Relaxed structures from a DFT study of atomic F adsorbed on Ir(211) precovered with 7.3 CO per nm²

They can include metastable forms and reference structures, such as a clean host or a free molecule. Learned potentials proposed many of the starting structures, and made any amorphous part.

A slab (C8Ir72O8), relaxed in rev-vdW-DF2 with the first 36 atoms held:
88
Lattice="10.5678 0 0 -2.1136 10.3543 0 0 0 25" pbc="T T F"
Ir 9.511 0.863 6
Ir 7.397 2.589 6
Ir 5.284 4.314 6
Ir 3.17 6.04 6
Ir 1.057 7.766 6
Ir -1.057 9.492 6
Ir 3.523 0 6.788
Ir 1.409 1.726 6.788
Ir -0.705 3.451 6.788
Ir 7.75 5.177 6.788
Ir 5.636 6.903 6.788
Ir 3.523 8.629 6.788
Ir 5.988 0.863 7.575
Ir 3.875 2.589 7.575
Ir 1.761 4.314 7.575
Ir -0.352 6.04 7.575
Ir 8.102 7.766 7.575
Ir 5.988 9.492 7.575
Ir 0 0 8.363
Ir 8.454 1.726 8.363
Ir 6.341 3.451 8.363
Ir 4.227 5.177 8.363
Ir 2.114 6.903 8.363
Ir 0 8.629 8.363
Ir 2.466 0.863 9.151
Ir 0.352 2.589 9.151
Ir 8.806 4.314 9.151
Ir 6.693 6.04 9.151
Ir 4.579 7.766 9.151
Ir 2.466 9.492 9.151
Ir 7.045 0 9.938
Ir 4.932 1.726 9.938
Ir 2.818 3.451 9.938
Ir 0.705 5.177 9.938
Ir -1.409 6.903 9.938
Ir 7.045 8.629 9.938
Ir 9.493 0.845 10.708
Ir 7.388 2.581 10.713
Ir 5.272 4.295 10.713
Ir 3.154 6.024 10.713
Ir 1.051 7.755 10.713
Ir -1.071 9.47 10.708
Ir 1.404 1.72 11.462
Ir 9.845 3.445 11.479
Ir 7.755 5.156 11.491
Ir 5.628 6.894 11.47
Ir 3.501 8.629 11.491
Ir 1.407 10.335 11.479
Ir 5.98 0.862 12.298
Ir 3.887 2.596 12.296
Ir 1.766 4.328 12.296
Ir -0.352 6.032 12.298
Ir 8.116 7.765 12.293
Ir 5.984 9.505 12.293
Ir 0.014 0.017 13.093
Ir 8.463 1.714 13.084
Ir 6.327 3.466 13.076
Ir 4.24 5.193 13.123
Ir 2.13 6.893 13.076
Ir -0.013 8.635 13.084
Ir 2.429 0.846 13.76
Ir 0.342 2.549 13.76
Ir 6.662 6.04 13.778
Ir 4.585 7.735 13.778
Ir 8.758 4.247 13.983
Ir 2.41 9.431 13.983
Ir 4.946 1.758 14.587
Ir 2.739 3.355 14.617
Ir 0.732 5.198 14.587
Ir 9.122 6.875 14.598
Ir 7.062 8.649 14.578
Ir 4.912 10.314 14.598
C 8.514 3.718 15.74
C 1.941 9.084 15.74
C 7.609 9.322 16.229
C 5.243 2.278 16.352
C 2.454 3.008 16.427
C 1.173 5.591 16.354
C 9.095 6.845 16.463
C 4.885 10.288 16.463
O 8.386 3.394 16.841
O 1.65 8.894 16.841
O 8 9.803 17.204
O 5.458 2.655 17.423
O 1.495 5.875 17.428
O 2.242 2.748 17.531
O 9.06 6.815 17.617
O 4.864 10.254 17.618

A slab (C8Ir72O8), relaxed in rev-vdW-DF2 with the first 36 atoms held:
88
Lattice="10.5678 0 0 -2.1136 10.3543 0 0 0 25" pbc="T T F"
Ir 9.511 0.863 6
Ir 7.397 2.589 6
Ir 5.284 4.314 6
Ir 3.17 6.04 6
Ir 1.057 7.766 6
Ir -1.057 9.492 6
Ir 3.523 0 6.788
Ir 1.409 1.726 6.788
Ir -0.705 3.451 6.788
Ir 7.75 5.177 6.788
Ir 5.636 6.903 6.788
Ir 3.523 8.629 6.788
Ir 5.988 0.863 7.575
Ir 3.875 2.589 7.575
Ir 1.761 4.314 7.575
Ir -0.352 6.04 7.575
Ir 8.102 7.766 7.575
Ir 5.988 9.492 7.575
Ir 0 0 8.363
Ir 8.454 1.726 8.363
Ir 6.341 3.451 8.363
Ir 4.227 5.177 8.363
Ir 2.114 6.903 8.363
Ir 0 8.629 8.363
Ir 2.466 0.863 9.151
Ir 0.352 2.589 9.151
Ir 8.806 4.314 9.151
Ir 6.693 6.04 9.151
Ir 4.579 7.766 9.151
Ir 2.466 9.492 9.151
Ir 7.045 0 9.938
Ir 4.932 1.726 9.938
Ir 2.818 3.451 9.938
Ir 0.705 5.177 9.938
Ir -1.409 6.903 9.938
Ir 7.045 8.629 9.938
Ir 9.503 0.853 10.714
Ir 7.385 2.569 10.711
Ir 5.267 4.298 10.711
Ir 3.162 6.03 10.714
Ir 1.044 7.746 10.711
Ir -1.073 9.475 10.711
Ir 1.388 1.721 11.485
Ir 9.863 3.43 11.485
Ir 7.746 5.173 11.463
Ir 5.616 6.898 11.485
Ir 3.522 8.607 11.485
Ir 1.405 10.35 11.463
Ir 6.002 0.869 12.296
Ir 3.878 2.603 12.296
Ir 1.756 4.307 12.296
Ir -0.339 6.046 12.296
Ir 8.106 7.78 12.296
Ir 5.983 9.484 12.296
Ir 8.44 1.741 13.081
Ir 6.349 3.462 13.115
Ir 4.245 5.166 13.081
Ir 2.099 6.918 13.081
Ir 0.009 8.639 13.115
Ir -2.096 10.343 13.081
Ir 2.452 0.83 13.764
Ir 8.777 4.294 13.764
Ir 6.679 6.007 13.764
Ir 2.436 9.471 13.764
Ir 0.307 2.533 13.978
Ir 4.534 7.711 13.977
Ir 7.06 0.027 14.586
Ir 4.852 1.628 14.617
Ir 2.843 3.472 14.586
Ir 0.719 5.204 14.586
Ir 9.079 6.804 14.618
Ir 7.069 8.649 14.586
C 0.008 2.169 15.768
C 4.233 7.349 15.769
C 7.309 0.465 16.381
C 4.557 1.268 16.422
C 3.239 3.811 16.376
C 0.963 5.643 16.382
C 8.777 6.435 16.419
C 7.465 8.979 16.378
O -0.161 1.964 16.891
O 4.063 7.147 16.892
O 7.491 0.789 17.475
O 4.335 0.998 17.522
O 3.532 4.06 17.466
O 1.142 5.966 17.477
O 8.548 6.156 17.516
O 7.755 9.224 17.47

A slab (C8Ir72O8), relaxed in rev-vdW-DF2 with the first 36 atoms held:
88
Lattice="10.5678 0 0 -2.1136 10.3543 0 0 0 25" pbc="T T F"
Ir 9.511 0.863 6
Ir 7.397 2.589 6
Ir 5.284 4.314 6
Ir 3.17 6.04 6
Ir 1.057 7.766 6
Ir -1.057 9.492 6
Ir 3.523 0 6.788
Ir 1.409 1.726 6.788
Ir -0.705 3.451 6.788
Ir 7.75 5.177 6.788
Ir 5.636 6.903 6.788
Ir 3.523 8.629 6.788
Ir 5.988 0.863 7.575
Ir 3.875 2.589 7.575
Ir 1.761 4.314 7.575
Ir -0.352 6.04 7.575
Ir 8.102 7.766 7.575
Ir 5.988 9.492 7.575
Ir 0 0 8.363
Ir 8.454 1.726 8.363
Ir 6.341 3.451 8.363
Ir 4.227 5.177 8.363
Ir 2.114 6.903 8.363
Ir 0 8.629 8.363
Ir 2.466 0.863 9.151
Ir 0.352 2.589 9.151
Ir 8.806 4.314 9.151
Ir 6.693 6.04 9.151
Ir 4.579 7.766 9.151
Ir 2.466 9.492 9.151
Ir 7.045 0 9.938
Ir 4.932 1.726 9.938
Ir 2.818 3.451 9.938
Ir 0.705 5.177 9.938
Ir -1.409 6.903 9.938
Ir 7.045 8.629 9.938
Ir 9.502 0.855 10.713
Ir 7.385 2.57 10.712
Ir 5.268 4.299 10.712
Ir 3.165 6.029 10.713
Ir 1.043 7.744 10.708
Ir -1.075 9.473 10.708
Ir 1.391 1.72 11.479
Ir -0.7 3.431 11.491
Ir 7.742 5.168 11.47
Ir 5.615 6.903 11.491
Ir 3.52 8.609 11.479
Ir 1.404 10.348 11.461
Ir 6.001 0.871 12.296
Ir 3.88 2.602 12.296
Ir 1.762 4.306 12.298
Ir -0.338 6.039 12.293
Ir 8.098 7.779 12.293
Ir 5.98 9.491 12.298
Ir 8.441 1.74 13.076
Ir 6.354 3.467 13.123
Ir 4.244 5.167 13.076
Ir 2.101 6.909 13.084
Ir 0.013 8.645 13.094
Ir -2.105 10.343 13.084
Ir 2.456 0.824 13.759
Ir 8.775 4.314 13.778
Ir 6.699 6.01 13.778
Ir 2.429 9.474 13.759
Ir 0.304 2.522 13.983
Ir 4.524 7.705 13.983
Ir 7.061 0.033 14.587
Ir 4.852 1.628 14.618
Ir 2.847 3.473 14.587
Ir 0.669 5.15 14.598
Ir -1.393 6.922 14.578
Ir 7.026 8.588 14.598
C 0.061 1.993 15.741
C 4.054 7.361 15.74
C -0.857 7.58 16.238
C 7.356 0.559 16.35
C 4.564 1.276 16.426
C 3.303 3.867 16.351
C 0.654 5.117 16.463
C 6.995 8.567 16.463
O -0.065 1.67 16.841
O 3.763 7.172 16.841
O -0.471 8.053 17.22
O 7.571 0.94 17.42
O 3.633 4.154 17.421
O 4.35 1.013 17.529
O 0.627 5.087 17.617
O 6.971 8.535 17.618

A slab (C8Ir72O8), relaxed in rev-vdW-DF2 with the first 36 atoms held:
88
Lattice="10.5678 0 0 -2.1136 10.3543 0 0 0 25" pbc="T T F"
Ir 9.511 0.863 6
Ir 7.397 2.589 6
Ir 5.284 4.314 6
Ir 3.17 6.04 6
Ir 1.057 7.766 6
Ir -1.057 9.492 6
Ir 3.523 0 6.788
Ir 1.409 1.726 6.788
Ir -0.705 3.451 6.788
Ir 7.75 5.177 6.788
Ir 5.636 6.903 6.788
Ir 3.523 8.629 6.788
Ir 5.988 0.863 7.575
Ir 3.875 2.589 7.575
Ir 1.761 4.314 7.575
Ir -0.352 6.04 7.575
Ir 8.102 7.766 7.575
Ir 5.988 9.492 7.575
Ir 0 0 8.363
Ir 8.454 1.726 8.363
Ir 6.341 3.451 8.363
Ir 4.227 5.177 8.363
Ir 2.114 6.903 8.363
Ir 0 8.629 8.363
Ir 2.466 0.863 9.151
Ir 0.352 2.589 9.151
Ir 8.806 4.314 9.151
Ir 6.693 6.04 9.151
Ir 4.579 7.766 9.151
Ir 2.466 9.492 9.151
Ir 7.045 0 9.938
Ir 4.932 1.726 9.938
Ir 2.818 3.451 9.938
Ir 0.705 5.177 9.938
Ir -1.409 6.903 9.938
Ir 7.045 8.629 9.938
Ir 9.503 0.853 10.714
Ir 7.384 2.568 10.712
Ir 5.267 4.297 10.712
Ir 3.162 6.03 10.714
Ir 1.045 7.747 10.71
Ir -1.073 9.476 10.71
Ir 1.388 1.722 11.487
Ir 9.862 3.431 11.483
Ir 7.746 5.173 11.461
Ir 5.616 6.897 11.483
Ir 3.523 8.607 11.487
Ir 1.405 10.349 11.464
Ir 6.002 0.868 12.297
Ir 3.877 2.602 12.297
Ir 1.754 4.309 12.296
Ir -0.339 6.047 12.294
Ir 8.107 7.78 12.294
Ir 5.984 9.483 12.296
Ir 8.44 1.74 13.083
Ir 6.349 3.462 13.115
Ir 4.245 5.165 13.083
Ir 2.1 6.918 13.079
Ir 0.009 8.639 13.114
Ir -2.096 10.344 13.079
Ir 2.453 0.831 13.766
Ir 8.775 4.293 13.761
Ir 6.678 6.005 13.761
Ir 2.437 9.472 13.766
Ir 0.305 2.535 13.977
Ir 4.536 7.708 13.977
Ir 7.054 0.018 14.586
Ir 4.857 1.634 14.613
Ir 2.834 3.463 14.586
Ir 0.725 5.213 14.586
Ir 9.075 6.8 14.62
Ir 7.076 8.655 14.586
C -0.026 2.193 15.767
C 4.268 7.316 15.767
C 7.3 0.363 16.402
C 4.589 1.307 16.429
C 3.121 3.773 16.403
C 0.975 5.755 16.352
C 8.758 6.411 16.415
C 7.555 9.008 16.353
O -0.219 2.004 16.889
O 4.122 7.089 16.889
O 1.166 6.149 17.422
O 7.901 9.273 17.424
O 7.474 0.621 17.515
O 4.384 1.055 17.537
O 3.338 3.995 17.516
O 8.523 6.123 17.508

A slab (C8FIr72O8), relaxed in rev-vdW-DF2 with the first 36 atoms held:
89
Lattice="10.5678 0 0 -2.1136 10.3543 0 0 0 25" pbc="T T F"
Ir 9.511 0.863 6
Ir 7.397 2.589 6
Ir 5.284 4.314 6
Ir 3.17 6.04 6
Ir 1.057 7.766 6
Ir -1.057 9.492 6
Ir 3.523 0 6.788
Ir 1.409 1.726 6.788
Ir -0.705 3.451 6.788
Ir 7.75 5.177 6.788
Ir 5.636 6.903 6.788
Ir 3.523 8.629 6.788
Ir 5.988 0.863 7.575
Ir 3.875 2.589 7.575
Ir 1.761 4.314 7.575
Ir -0.352 6.04 7.575
Ir 8.102 7.766 7.575
Ir 5.988 9.492 7.575
Ir 0 0 8.363
Ir 8.454 1.726 8.363
Ir 6.341 3.451 8.363
Ir 4.227 5.177 8.363
Ir 2.114 6.903 8.363
Ir 0 8.629 8.363
Ir 2.466 0.863 9.151
Ir 0.352 2.589 9.151
Ir 8.806 4.314 9.151
Ir 6.693 6.04 9.151
Ir 4.579 7.766 9.151
Ir 2.466 9.492 9.151
Ir 7.045 0 9.938
Ir 4.932 1.726 9.938
Ir 2.818 3.451 9.938
Ir 0.705 5.177 9.938
Ir -1.409 6.903 9.938
Ir 7.045 8.629 9.938
Ir 9.497 0.85 10.709
Ir 7.39 2.579 10.713
Ir 5.272 4.297 10.713
Ir 3.163 6.03 10.709
Ir 1.046 7.751 10.713
Ir -1.061 9.482 10.703
Ir 1.392 1.711 11.491
Ir -0.702 3.435 11.488
Ir 7.741 5.171 11.479
Ir 5.634 6.882 11.487
Ir 3.511 8.626 11.478
Ir 1.409 10.34 11.489
Ir 5.982 0.867 12.298
Ir 3.869 2.587 12.295
Ir 1.755 4.321 12.301
Ir -0.359 6.041 12.287
Ir 8.09 7.769 12.303
Ir 5.988 9.49 12.296
Ir 8.445 1.734 13.079
Ir 6.351 3.453 13.092
Ir 4.22 5.186 13.074
Ir 2.132 6.897 13.088
Ir -0.008 8.638 13.072
Ir 8.449 10.331 13.09
Ir 2.448 0.839 13.775
Ir 8.79 4.292 13.768
Ir 4.57 7.753 13.766
Ir 0.31 2.53 13.984
Ir 6.661 5.996 13.981
Ir 2.418 9.437 13.988
Ir 7.058 0.011 14.582
Ir 4.902 1.719 14.596
Ir 2.843 3.474 14.588
Ir 0.661 5.165 14.599
Ir -1.371 6.936 14.582
Ir 7.016 8.633 14.555
C 0.011 2.031 15.743
C 6.381 5.49 15.745
C 2.135 8.922 15.743
C -1.224 7.607 16.32
C 7.418 0.197 16.408
C 3.085 3.986 16.365
C 4.932 1.749 16.462
C 0.486 5.227 16.457
F 6.788 8.338 16.467
O -0.157 1.736 16.845
O 6.226 5.163 16.838
O 1.983 8.613 16.844
O 3.289 4.341 17.445
O -1.052 8.056 17.368
O 7.654 0.365 17.523
O 4.939 1.76 17.617
O 0.367 5.238 17.605

A slab (C8FIr72O8), relaxed in rev-vdW-DF2 with the first 36 atoms held:
89
Lattice="10.5678 0 0 -2.1136 10.3543 0 0 0 25" pbc="T T F"
Ir 9.511 0.863 6
Ir 7.397 2.589 6
Ir 5.284 4.314 6
Ir 3.17 6.04 6
Ir 1.057 7.766 6
Ir -1.057 9.492 6
Ir 3.523 0 6.788
Ir 1.409 1.726 6.788
Ir -0.705 3.451 6.788
Ir 7.75 5.177 6.788
Ir 5.636 6.903 6.788
Ir 3.523 8.629 6.788
Ir 5.988 0.863 7.575
Ir 3.875 2.589 7.575
Ir 1.761 4.314 7.575
Ir -0.352 6.04 7.575
Ir 8.102 7.766 7.575
Ir 5.988 9.492 7.575
Ir 0 0 8.363
Ir 8.454 1.726 8.363
Ir 6.341 3.451 8.363
Ir 4.227 5.177 8.363
Ir 2.114 6.903 8.363
Ir 0 8.629 8.363
Ir 2.466 0.863 9.151
Ir 0.352 2.589 9.151
Ir 8.806 4.314 9.151
Ir 6.693 6.04 9.151
Ir 4.579 7.766 9.151
Ir 2.466 9.492 9.151
Ir 7.045 0 9.938
Ir 4.932 1.726 9.938
Ir 2.818 3.451 9.938
Ir 0.705 5.177 9.938
Ir -1.409 6.903 9.938
Ir 7.045 8.629 9.938
Ir 9.502 0.857 10.703
Ir 7.385 2.575 10.713
Ir 5.276 4.305 10.709
Ir 3.156 6.025 10.713
Ir 1.049 7.756 10.713
Ir -1.066 9.475 10.709
Ir 3.506 -0.001 11.488
Ir 1.398 1.706 11.491
Ir 9.849 3.448 11.49
Ir 7.75 5.165 11.478
Ir 5.616 6.896 11.487
Ir 3.518 8.619 11.479
Ir 5.991 0.856 12.287
Ir 3.882 2.583 12.301
Ir 1.761 4.308 12.295
Ir -0.347 6.034 12.298
Ir 8.101 7.764 12.296
Ir 5.994 9.48 12.303
Ir 8.464 1.72 13.072
Ir 6.331 3.468 13.088
Ir 4.237 5.172 13.074
Ir 2.113 6.913 13.091
Ir 0.01 8.621 13.079
Ir 8.432 10.344 13.089
Ir 0.333 2.566 13.775
Ir 6.682 6.028 13.766
Ir 2.447 9.471 13.768
Ir 2.416 0.809 13.984
Ir 8.762 4.256 13.987
Ir 4.543 7.726 13.98
Ir 7.07 0.043 14.581
Ir 4.928 1.679 14.599
Ir 2.836 3.48 14.588
Ir 0.703 5.146 14.596
Ir -1.4 6.917 14.582
Ir 7.056 8.601 14.556
C 1.986 0.418 15.743
C 8.312 3.878 15.743
C 4.102 7.353 15.746
C 7.699 0.322 16.32
C 3.297 3.829 16.361
C -1.285 7.307 16.408
C 5.019 1.519 16.457
C 0.723 5.171 16.463
F 6.818 8.319 16.468
O 1.73 0.195 16.845
O 8.038 3.668 16.844
O 3.812 7.138 16.839
O 8.103 0.582 17.368
O 3.61 4.108 17.437
O -1.164 7.572 17.522
O 5.048 1.403 17.606
O 0.729 5.17 17.617

A slab (C8FIr72O8), relaxed in rev-vdW-DF2 with the first 36 atoms held:
89
Lattice="10.5678 0 0 -2.1136 10.3543 0 0 0 25" pbc="T T F"
Ir 9.511 0.863 6
Ir 7.397 2.589 6
Ir 5.284 4.314 6
Ir 3.17 6.04 6
Ir 1.057 7.766 6
Ir -1.057 9.492 6
Ir 3.523 0 6.788
Ir 1.409 1.726 6.788
Ir -0.705 3.451 6.788
Ir 7.75 5.177 6.788
Ir 5.636 6.903 6.788
Ir 3.523 8.629 6.788
Ir 5.988 0.863 7.575
Ir 3.875 2.589 7.575
Ir 1.761 4.314 7.575
Ir -0.352 6.04 7.575
Ir 8.102 7.766 7.575
Ir 5.988 9.492 7.575
Ir 0 0 8.363
Ir 8.454 1.726 8.363
Ir 6.341 3.451 8.363
Ir 4.227 5.177 8.363
Ir 2.114 6.903 8.363
Ir 0 8.629 8.363
Ir 2.466 0.863 9.151
Ir 0.352 2.589 9.151
Ir 8.806 4.314 9.151
Ir 6.693 6.04 9.151
Ir 4.579 7.766 9.151
Ir 2.466 9.492 9.151
Ir 7.045 0 9.938
Ir 4.932 1.726 9.938
Ir 2.818 3.451 9.938
Ir 0.705 5.177 9.938
Ir -1.409 6.903 9.938
Ir 7.045 8.629 9.938
Ir 9.517 0.86 10.696
Ir 7.381 2.577 10.704
Ir 5.27 4.307 10.714
Ir 3.165 6.025 10.712
Ir 1.039 7.745 10.711
Ir -1.06 9.488 10.708
Ir 1.393 1.709 11.523
Ir 9.858 3.439 11.483
Ir 7.743 5.171 11.479
Ir 5.617 6.882 11.512
Ir 3.511 8.613 11.47
Ir 1.4 10.35 11.477
Ir 6.002 0.867 12.297
Ir 3.871 2.578 12.307
Ir 1.76 4.301 12.312
Ir -0.36 6.054 12.303
Ir 8.074 7.772 12.301
Ir 5.988 9.483 12.251
Ir 8.443 1.735 13.073
Ir 6.356 3.452 13.082
Ir 4.213 5.161 13.057
Ir 2.101 6.911 13.074
Ir 0.024 8.625 13.084
Ir 8.441 10.334 13.058
Ir 8.796 4.302 13.764
Ir 2.473 9.485 13.756
Ir 2.446 0.796 13.978
Ir 0.288 2.554 13.984
Ir 6.669 5.982 13.98
Ir 4.51 7.714 13.976
Ir 7.026 8.656 14.525
Ir 4.927 10.332 14.516
Ir 4.967 1.725 14.594
Ir 2.846 3.475 14.608
Ir 0.692 5.198 14.595
Ir -1.408 6.931 14.593
C 2.247 0.283 15.748
C -0.216 2.196 15.733
C 6.425 5.397 15.722
C 4.022 7.384 15.733
F 6.118 9.686 16.172
C 5.528 1.691 16.377
C 3.129 3.632 16.444
C 0.726 5.46 16.443
C 8.971 7.454 16.378
O 10.047 1.99 16.826
O 6.283 5.041 16.81
O 3.714 7.169 16.823
O 0.029 10.338 16.857
O 5.872 1.717 17.481
O 8.89 7.754 17.492
O 3.315 3.758 17.578
O 0.763 5.634 17.585

A slab (C8FIr72O8), relaxed in rev-vdW-DF2 with the first 36 atoms held:
89
Lattice="10.5678 0 0 -2.1136 10.3543 0 0 0 25" pbc="T T F"
Ir 9.511 0.863 6
Ir 7.397 2.589 6
Ir 5.284 4.314 6
Ir 3.17 6.04 6
Ir 1.057 7.766 6
Ir -1.057 9.492 6
Ir 3.523 0 6.788
Ir 1.409 1.726 6.788
Ir -0.705 3.451 6.788
Ir 7.75 5.177 6.788
Ir 5.636 6.903 6.788
Ir 3.523 8.629 6.788
Ir 5.988 0.863 7.575
Ir 3.875 2.589 7.575
Ir 1.761 4.314 7.575
Ir -0.352 6.04 7.575
Ir 8.102 7.766 7.575
Ir 5.988 9.492 7.575
Ir 0 0 8.363
Ir 8.454 1.726 8.363
Ir 6.341 3.451 8.363
Ir 4.227 5.177 8.363
Ir 2.114 6.903 8.363
Ir 0 8.629 8.363
Ir 2.466 0.863 9.151
Ir 0.352 2.589 9.151
Ir 8.806 4.314 9.151
Ir 6.693 6.04 9.151
Ir 4.579 7.766 9.151
Ir 2.466 9.492 9.151
Ir 7.045 0 9.938
Ir 4.932 1.726 9.938
Ir 2.818 3.451 9.938
Ir 0.705 5.177 9.938
Ir -1.409 6.903 9.938
Ir 7.045 8.629 9.938
Ir 9.498 0.848 10.708
Ir 7.387 2.575 10.713
Ir 5.283 4.303 10.701
Ir 3.161 6.036 10.698
Ir 1.054 7.77 10.707
Ir -1.068 9.472 10.716
Ir 1.404 1.704 11.466
Ir 9.839 3.443 11.473
Ir 7.749 5.165 11.485
Ir 5.624 6.896 11.482
Ir 3.514 8.61 11.518
Ir 1.396 10.347 11.515
Ir 1.762 4.316 12.249
Ir 5.966 0.861 12.307
Ir 3.868 2.587 12.308
Ir -0.344 6.028 12.305
Ir 8.113 7.752 12.301
Ir 5.978 9.492 12.314
Ir 10.553 0.015 13.078
Ir 8.461 1.717 13.079
Ir 6.34 3.456 13.082
Ir 4.246 5.162 13.072
Ir 2.104 6.89 13.053
Ir -0.01 8.628 13.063
Ir 0.329 2.572 13.746
Ir 6.686 6.017 13.767
Ir 2.4 0.85 13.979
Ir 8.772 4.262 13.983
Ir 4.575 7.696 13.983
Ir 2.428 9.446 13.965
Ir 2.78 3.481 14.513
Ir 0.725 5.138 14.519
Ir 7.067 0.039 14.604
Ir 4.949 1.78 14.604
Ir -1.389 6.904 14.6
Ir 7.074 8.617 14.594
C 1.83 0.537 15.717
C 8.395 3.816 15.741
C 4.369 7.055 15.714
C 2.098 9.036 15.743
F 1.865 4.458 16.196
C 7.162 0.338 16.442
C 4.857 2.399 16.364
C -0.828 6.856 16.381
C 7.279 8.671 16.45
O 1.473 0.361 16.8
O 8.166 3.555 16.841
O 4.271 6.659 16.793
O 1.911 8.801 16.858
O 4.859 2.796 17.45
O -0.501 6.867 17.491
O 7.245 0.535 17.578
O 7.405 8.711 17.597

A slab (C8FIr72O8), relaxed in rev-vdW-DF2 with the first 36 atoms held:
89
Lattice="10.5678 0 0 -2.1136 10.3543 0 0 0 25" pbc="T T F"
Ir 9.511 0.863 6
Ir 7.397 2.589 6
Ir 5.284 4.314 6
Ir 3.17 6.04 6
Ir 1.057 7.766 6
Ir -1.057 9.492 6
Ir 3.523 0 6.788
Ir 1.409 1.726 6.788
Ir -0.705 3.451 6.788
Ir 7.75 5.177 6.788
Ir 5.636 6.903 6.788
Ir 3.523 8.629 6.788
Ir 5.988 0.863 7.575
Ir 3.875 2.589 7.575
Ir 1.761 4.314 7.575
Ir -0.352 6.04 7.575
Ir 8.102 7.766 7.575
Ir 5.988 9.492 7.575
Ir 0 0 8.363
Ir 8.454 1.726 8.363
Ir 6.341 3.451 8.363
Ir 4.227 5.177 8.363
Ir 2.114 6.903 8.363
Ir 0 8.629 8.363
Ir 2.466 0.863 9.151
Ir 0.352 2.589 9.151
Ir 8.806 4.314 9.151
Ir 6.693 6.04 9.151
Ir 4.579 7.766 9.151
Ir 2.466 9.492 9.151
Ir 7.045 0 9.938
Ir 4.932 1.726 9.938
Ir 2.818 3.451 9.938
Ir 0.705 5.177 9.938
Ir -1.409 6.903 9.938
Ir 7.045 8.629 9.938
Ir 9.499 0.854 10.703
Ir 7.381 2.576 10.717
Ir 5.273 4.302 10.718
Ir 3.161 6.024 10.714
Ir 1.048 7.751 10.71
Ir -1.066 9.478 10.701
Ir 1.394 1.716 11.466
Ir 9.846 3.446 11.479
Ir 7.745 5.163 11.505
Ir 5.619 6.89 11.509
Ir 3.523 8.614 11.473
Ir 1.402 10.343 11.461
Ir 5.992 0.862 12.291
Ir 3.884 2.597 12.301
Ir 1.756 4.325 12.297
Ir -0.361 6.035 12.296
Ir 8.088 7.759 12.302
Ir 5.995 9.477 12.302
Ir 8.475 1.71 13.079
Ir 6.336 3.45 13.063
Ir 4.212 5.17 13.063
Ir 2.106 6.92 13.082
Ir 0.003 8.645 13.103
Ir 8.453 10.341 13.12
Ir 2.447 0.826 13.762
Ir 0.343 2.546 13.76
Ir 2.426 9.486 13.762
Ir 8.799 4.245 13.97
Ir 6.665 6.002 13.961
Ir 4.515 7.758 13.974
Ir 7.054 0.049 14.584
Ir 4.903 1.686 14.591
Ir 2.75 3.363 14.609
Ir 0.731 5.19 14.588
Ir -1.35 6.96 14.589
Ir 7.059 8.645 14.554
C 8.643 3.706 15.738
C 6.25 5.497 15.702
C 3.973 7.475 15.729
C -1.175 7.628 16.325
C 7.564 0.239 16.374
C 5.08 1.795 16.446
C 0.869 5.51 16.423
C 2.544 3.163 16.45
F 6.791 8.297 16.455
O 8.575 3.383 16.844
O 5.984 5.171 16.774
O 3.625 7.319 16.817
O -0.986 8.095 17.362
O 7.886 0.421 17.465
O 5.206 1.885 17.59
O 2.385 3.003 17.582
O 0.978 5.722 17.553

A slab (C8Ir72O8), relaxed in rev-vdW-DF2 with the first 36 atoms held:
88
Lattice="10.5678 0 0 -2.1136 10.3543 0 0 0 25" pbc="T T F"
Ir 9.511 0.863 6
Ir 7.397 2.589 6
Ir 5.284 4.314 6
Ir 3.17 6.04 6
Ir 1.057 7.766 6
Ir -1.057 9.492 6
Ir 3.523 0 6.788
Ir 1.409 1.726 6.788
Ir -0.705 3.451 6.788
Ir 7.75 5.177 6.788
Ir 5.636 6.903 6.788
Ir 3.523 8.629 6.788
Ir 5.988 0.863 7.575
Ir 3.875 2.589 7.575
Ir 1.761 4.314 7.575
Ir -0.352 6.04 7.575
Ir 8.102 7.766 7.575
Ir 5.988 9.492 7.575
Ir 0 0 8.363
Ir 8.454 1.726 8.363
Ir 6.341 3.451 8.363
Ir 4.227 5.177 8.363
Ir 2.114 6.903 8.363
Ir 0 8.629 8.363
Ir 2.466 0.863 9.151
Ir 0.352 2.589 9.151
Ir 8.806 4.314 9.151
Ir 6.693 6.04 9.151
Ir 4.579 7.766 9.151
Ir 2.466 9.492 9.151
Ir 7.045 0 9.938
Ir 4.932 1.726 9.938
Ir 2.818 3.451 9.938
Ir 0.705 5.177 9.938
Ir -1.409 6.903 9.938
Ir 7.045 8.629 9.938
Ir 9.501 0.853 10.705
Ir 7.389 2.579 10.712
Ir 5.269 4.295 10.715
Ir 3.16 6.028 10.713
Ir 1.046 7.748 10.716
Ir -1.059 9.488 10.7
Ir 1.394 1.719 11.489
Ir 9.864 3.438 11.489
Ir 7.733 5.171 11.489
Ir 5.63 6.88 11.479
Ir 3.501 8.625 11.484
Ir 1.406 10.342 11.487
Ir 5.991 0.854 12.311
Ir 3.874 2.583 12.302
Ir 1.757 4.317 12.31
Ir -0.364 6.042 12.299
Ir 8.101 7.771 12.259
Ir 5.989 9.496 12.257
Ir 8.445 1.731 13.078
Ir 6.349 3.442 13.081
Ir 4.218 5.185 13.077
Ir 2.126 6.894 13.087
Ir -0.011 8.636 13.074
Ir -2.107 10.342 13.086
Ir 2.45 0.841 13.778
Ir 8.787 4.298 13.777
Ir 4.581 7.747 13.765
Ir 0.309 2.537 13.989
Ir 6.65 5.986 13.998
Ir 2.421 9.44 13.988
Ir 6.997 8.597 14.496
Ir 4.93 1.735 14.596
Ir 2.83 3.445 14.595
Ir 0.675 5.187 14.596
Ir 9.151 6.936 14.587
Ir 4.961 10.318 14.595
C -0.051 2.075 15.745
C 2.049 8.979 15.741
C 6.281 5.529 15.751
C -1.547 7.67 16.3
C 5.332 1.842 16.416
C 2.966 3.662 16.444
C 0.597 5.468 16.439
C 5.477 10.158 16.383
O -0.258 1.807 16.848
O 6.054 5.245 16.846
O 1.832 8.704 16.841
O -1.549 8.127 17.365
O 5.577 1.956 17.54
O 5.77 10.09 17.501
O 3.073 3.809 17.585
O 0.57 5.64 17.582
